Relaxed structures: R-3m Ti5Al2C3(0001) on Pnma SnSe(100)

9 cells of Ti5Al2C3(0001) on 4 of SnSe(100), with [11-20] along [001]; the film is strained by +3.4% and +0.4% in the plane and −1.0% along its normal. The learned potential PET-MAD placed the film on the substrate, for up to three pairs of terminations. DFT then relaxed up to 6 Å on each side of the interface, with the rest of the substrate held and the rest of the film rigid, and the same atoms of each slab alone.

The interface (18 Al, 27 C, 32 Se, 32 Sn and 45 Ti atoms), relaxed in r2SCAN+rVV10:
154
Lattice="0 9.2161 0 -8.2244 -4.6081 0 0 0 50.4" pbc="T T F"
Sn -5.156 -0.482 7.06
Sn -1.044 -0.482 7.06
Sn -5.156 4.126 7.06
Sn -1.044 4.126 7.06
Se -7.212 -2.338 7.365
Se -7.212 2.27 7.365
Se -3.1 2.27 7.365
Se -3.1 6.878 7.365
Se -5.158 -0.033 9.762
Se -1.046 -0.033 9.762
Se -5.158 4.575 9.762
Se -1.046 4.575 9.762
Sn -7.215 -2.798 10.065
Sn -7.215 1.81 10.065
Sn -3.103 1.81 10.065
Sn -3.103 6.418 10.065
Sn -5.14 -1.739 12.824
Sn -5.14 2.869 12.824
Sn -1.028 2.869 12.824
Sn -1.028 7.477 12.824
Se -7.196 0.089 13.16
Se -3.084 0.089 13.16
Se -7.196 4.697 13.16
Se -3.084 4.697 13.16
Se -5.14 -2.216 15.549
Se -5.14 2.393 15.549
Se -1.028 2.393 15.549
Se -1.028 7.001 15.549
Sn -7.196 0.565 15.884
Sn -3.084 0.565 15.884
Sn -7.196 5.173 15.884
Sn -3.084 5.173 15.884
Sn -5.14 -0.565 18.567
Sn -1.028 -0.565 18.567
Sn -5.14 4.043 18.567
Sn -1.028 4.043 18.567
Se -7.196 -2.393 18.903
Se -7.196 2.215 18.903
Se -3.084 2.216 18.903
Se -3.084 6.824 18.903
Se -5.14 -0.089 21.292
Se -1.028 -0.089 21.292
Se -5.14 4.52 21.292
Se -1.028 4.519 21.292
Sn -7.196 -2.869 21.627
Sn -7.196 1.739 21.627
Sn -3.084 1.739 21.627
Sn -3.084 6.347 21.627
Sn -5.093 -1.243 23.958
Sn -1.156 7.897 24.102
Sn -0.787 2.903 24.348
Se -7.16 0.316 24.45
Sn -5.333 2.913 24.354
Se -7.248 4.849 24.468
Se -3.113 0.493 24.626
Se -3.032 4.54 25.047
Sn -2.69 7.24 27.108
Sn -5.75 2.552 27.294
Sn -0.194 2.594 27.268
Sn -2.975 3.554 27.435
Se -5.34 -0.26 27.716
Se -0.465 -0.24 27.738
Se -0.277 5.632 27.742
Se -5.513 5.688 27.762
Ti -7.392 -0.407 29.646
Ti -7.47 2.657 29.648
Ti -7.394 -3.498 29.655
Ti -4.657 -1.952 29.659
Ti -4.682 1.117 29.726
Ti -4.688 4.194 29.677
Ti -1.929 5.702 29.711
Ti -1.932 -0.428 29.767
Ti -1.922 2.639 29.769
C -6.485 -1.957 30.719
C -6.501 1.121 30.721
C -6.511 4.185 30.73
C -3.769 5.719 30.74
C -3.772 -0.414 30.767
C -1.008 1.112 30.776
C -3.751 2.662 30.764
C -1.01 4.179 30.751
C -1.027 7.255 30.758
Ti -5.593 -0.424 32.029
Ti -5.599 2.661 32.024
Ti -0.08 2.653 32.028
Ti -2.863 4.193 32.046
Ti -5.591 5.725 32.023
Ti -0.097 5.719 32.033
Ti -2.863 7.254 32.042
Ti -0.09 8.795 32.036
Ti -2.859 1.116 32.053
C -7.418 -3.491 33.315
C -4.682 -1.954 33.314
C -7.417 -0.419 33.311
C -1.937 -0.419 33.318
C -4.681 1.121 33.313
C -7.421 2.652 33.32
C -1.935 2.655 33.322
C -4.681 4.192 33.306
C -1.937 5.723 33.316
Ti -6.503 -1.955 34.375
Ti -3.761 -0.419 34.375
Ti -6.503 1.117 34.375
Ti -1.02 1.117 34.375
Ti -3.761 2.653 34.375
Ti -6.503 4.189 34.375
Ti -1.02 4.189 34.375
Ti -3.761 5.725 34.375
Ti -1.02 7.261 34.375
Al -5.581 -0.417 36.647
Al -2.839 1.119 36.647
Al -5.581 2.655 36.647
Al -0.098 2.655 36.647
Al -2.839 4.191 36.647
Al -5.581 5.727 36.647
Al -0.098 5.727 36.647
Al -2.839 7.263 36.647
Al -0.098 8.799 36.647
Ti -6.503 -1.952 38.88
Ti -3.762 -0.416 38.88
Ti -6.503 1.12 38.88
Ti -1.021 1.12 38.88
Ti -3.762 2.656 38.88
Ti -6.503 4.192 38.88
Ti -1.021 4.192 38.88
Ti -3.762 5.728 38.88
Ti -1.021 7.264 38.88
C -7.416 -3.489 40.011
C -4.674 -1.953 40.011
C -7.416 -0.417 40.011
C -1.933 -0.417 40.011
C -4.674 1.119 40.011
C -7.416 2.655 40.011
C -1.933 2.655 40.011
C -4.674 4.191 40.011
C -1.933 5.727 40.011
Ti -5.59 -0.416 41.155
Ti -2.848 1.12 41.155
Ti -5.59 2.656 41.155
Ti -0.107 2.656 41.155
Ti -2.848 4.192 41.155
Ti -5.59 5.728 41.155
Ti -0.107 5.728 41.155
Ti -2.848 7.264 41.155
Ti -0.107 8.8 41.155
Al -6.51 -1.949 43.365
Al -3.768 -0.413 43.365
Al -6.51 1.123 43.365
Al -1.027 1.123 43.365
Al -3.768 2.659 43.365
Al -6.51 4.195 43.365
Al -1.027 4.195 43.365
Al -3.768 5.731 43.365
Al -1.027 7.268 43.365

The strained slab of R-3m Ti5Al2C3(0001) alone (18 Al, 27 C and 45 Ti atoms), relaxed in r2SCAN+rVV10:
90
Lattice="0 9.2161 0 -8.2244 -4.6081 0 0 0 26.88" pbc="T T F"
Ti -7.419 -3.49 6.608
Ti -4.678 -1.954 6.608
Ti -7.419 -0.418 6.608
Ti -1.936 -0.418 6.608
Ti -4.678 1.118 6.608
Ti -7.419 2.654 6.608
Ti -1.936 2.654 6.608
Ti -4.678 4.19 6.608
Ti -1.936 5.726 6.608
C -6.499 -1.957 7.595
C -3.758 -0.421 7.595
C -6.499 1.115 7.595
C -1.016 1.115 7.595
C -3.758 2.651 7.595
C -6.499 4.187 7.595
C -1.016 4.187 7.595
C -3.758 5.723 7.595
C -1.016 7.259 7.595
Ti -5.588 -0.421 8.924
Ti -2.847 1.115 8.924
Ti -5.588 2.651 8.924
Ti -0.105 2.651 8.924
Ti -2.847 4.187 8.924
Ti -5.588 5.723 8.924
Ti -0.105 5.723 8.924
Ti -2.847 7.259 8.924
Ti -0.105 8.795 8.924
C -7.418 -3.492 10.194
C -4.676 -1.956 10.194
C -7.418 -0.42 10.194
C -1.935 -0.42 10.194
C -4.676 1.116 10.194
C -7.418 2.652 10.194
C -1.935 2.652 10.194
C -4.676 4.188 10.194
C -1.935 5.724 10.194
Ti -6.5 -1.956 11.249
Ti -3.758 -0.42 11.249
Ti -6.5 1.116 11.249
Ti -1.017 1.116 11.249
Ti -3.758 2.652 11.249
Ti -6.5 4.188 11.249
Ti -1.017 4.188 11.249
Ti -3.758 5.724 11.249
Ti -1.017 7.26 11.249
Al -5.578 -0.419 13.521
Al -2.837 1.117 13.521
Al -5.578 2.653 13.521
Al -0.095 2.653 13.521
Al -2.837 4.189 13.521
Al -5.578 5.726 13.521
Al -0.095 5.726 13.521
Al -2.837 7.262 13.521
Al -0.095 8.797 13.521
Ti -6.501 -1.954 15.755
Ti -3.759 -0.418 15.755
Ti -6.501 1.118 15.755
Ti -1.018 1.118 15.755
Ti -3.759 2.654 15.755
Ti -6.501 4.19 15.755
Ti -1.018 4.19 15.755
Ti -3.759 5.726 15.755
Ti -1.018 7.262 15.755
C -7.413 -3.491 16.885
C -4.672 -1.954 16.885
C -7.413 -0.418 16.885
C -1.93 -0.418 16.885
C -4.672 1.118 16.885
C -7.413 2.654 16.885
C -1.93 2.654 16.885
C -4.672 4.19 16.885
C -1.93 5.726 16.885
Ti -5.587 -0.418 18.03
Ti -2.845 1.118 18.03
Ti -5.587 2.654 18.03
Ti -0.104 2.654 18.03
Ti -2.845 4.19 18.03
Ti -5.587 5.726 18.03
Ti -0.104 5.726 18.03
Ti -2.845 7.262 18.03
Ti -0.104 8.798 18.03
Al -6.507 -1.95 20.239
Al -3.766 -0.414 20.239
Al -6.507 1.122 20.239
Al -1.024 1.122 20.239
Al -3.766 2.658 20.239
Al -6.507 4.194 20.239
Al -1.024 4.194 20.239
Al -3.766 5.73 20.239
Al -1.024 7.266 20.239
